Relaxed crystal structures

Cs2MoF4 (P4/mmm), relaxed in r2SCAN+U:
{"group": "P4/mmm", "cell": {"a": 6.877, "c": 3.794}, "sites": [["Mo", "1a", 0, 0, 0], ["Cs", "2e", 0, 0.5, 0.5], ["F", "4j", 0.2132, 0.2132, 0]]}

BaMoF4 (I4/mcm), relaxed in r2SCAN+U:
{"group": "I4/mcm", "cell": {"a": 6.125, "c": 11.638}, "sites": [["Ba", "4a", 0, 0, 0.25], ["Mo", "4d", 0, 0.5, 0], ["F", "16l", 0.1731, 0.6731, 0.1282]]}

AgMoF8 (P42/m), relaxed in r2SCAN+U:
{"group": "P4_2/m", "cell": {"a": 4.844, "c": 12.064}, "sites": [["Ag", "2c", 0, 0.5, 0], ["Mo", "2e", 0, 0, 0.25], ["F", "8k", 0.149, 0.2058, 0.1109], ["F", "8k", 0.2063, 0.2903, 0.3009]]}

K2MoTeF5 (P-1), relaxed in r2SCAN+U:
{"group": "P-1", "cell": {"a": 6.198, "b": 6.129, "c": 10.041, "alpha": 104.35, "beta": 89.54, "gamma": 90.62}, "sites": [["Te", "2i", 0.2201, -0.0456, 0.0147], ["Mo", "2i", 0.2482, 0.1582, 0.2968], ["F", "2i", 0.2785, 0.2948, 0.5037], ["F", "2i", 0.0269, 0.957, 0.3406], ["F", "2i", 0.4643, 0.38, 0.279], ["F", "2i", 1.0251, 0.3813, 0.3021], ["F", "2i", 0.4715, -0.0514, 0.3187], ["K", "2i", 0.7594, 0.6402, 0.2092], ["K", "2i", 0.7369, 0.2652, 0.498]]}

KCaMoF5 (Pmmm), relaxed in r2SCAN+U:
{"group": "Pmmm", "cell": {"a": 6.117, "b": 6.126, "c": 4.309}, "sites": [["Mo", "1a", 0, 0, 0], ["Ca", "1f", 0.5, 0.5, 0], ["K", "1d", 0.5, 0, 0.5], ["F", "1h", 0.5, 0.5, 0.5], ["F", "4y", 0.2603, 0.2176, 0]]}

KCaMoF5 (Pmmm), relaxed in HSE06:
{"group": "Pmmm", "cell": {"a": 6.079, "b": 6.16, "c": 4.328}, "sites": [["Mo", "1a", 0, 0, 0], ["Ca", "1f", 0.5, 0.5, 0], ["K", "1d", 0.5, 0, 0.5], ["F", "1h", 0.5, 0.5, 0.5], ["F", "4y", 0.2566, 0.217, 0]]}

K3MoAsF5 (C2/m), relaxed in r2SCAN+U:
{"group": "C2/m", "cell": {"a": 8.583, "b": 9.412, "c": 9.917, "beta": 92.31}, "sites": [["As", "4i", 0.1348, 0, 0.0205], ["Mo", "4i", 0.2305, 0, 0.2693], ["F", "4i", 0.3375, 0, 0.461], ["F", "4i", 0.4549, 0, 0.1905], ["F", "4i", 0.0231, 0, 0.3601], ["F", "8j", 0.2367, 0.2179, 0.2933], ["K", "4i", 0.738, 0, 0.2959], ["K", "4g", 0, 0.3226, 0], ["K", "4h", 0, 0.25, 0.5]]}

K3MoSbF5 (P-1), relaxed in r2SCAN+U:
{"group": "P-1", "cell": {"a": 6.298, "b": 6.472, "c": 10.566, "alpha": 87.21, "beta": 84.32, "gamma": 87.78}, "sites": [["K", "2i", 0.1817, 0.1808, 0.3778], ["K", "2i", 0.2153, 0.7228, 0.2034], ["K", "2i", 0.257, 0.2403, 0.9993], ["Mo", "2i", 0.2843, 0.766, 0.7867], ["Sb", "2i", 0.3381, 0.6372, 0.5286], ["F", "2i", 0.005, 0.6012, 0.8083], ["F", "2i", 0.0946, 0.0138, 0.7276], ["F", "2i", 0.1929, 0.8431, 0.9727], ["F", "2i", 0.4551, 0.0517, 0.2018], ["F", "2i", 0.47, 0.5301, 0.8599]]}

K3MoAsF5 (P-1), relaxed in r2SCAN+U:
{"group": "P-1", "cell": {"a": 6.247, "b": 6.379, "c": 9.977, "alpha": 84.62, "beta": 84.98, "gamma": 85.12}, "sites": [["K", "2i", 0.1739, 0.188, 0.4249], ["K", "2i", 0.1961, 0.7422, 0.2083], ["K", "2i", 0.2553, 0.257, 1.0088], ["Mo", "2i", 0.3009, 0.7601, 0.7629], ["As", "2i", 0.3539, 0.6159, 0.5229], ["F", "2i", 0.0271, 0.5902, 0.7986], ["F", "2i", 0.1073, 1.0121, 0.6775], ["F", "2i", 0.2045, 0.8629, 0.9543], ["F", "2i", 0.4391, 0.0602, 0.2336], ["F", "2i", 0.4884, 0.5208, 0.8558]]}
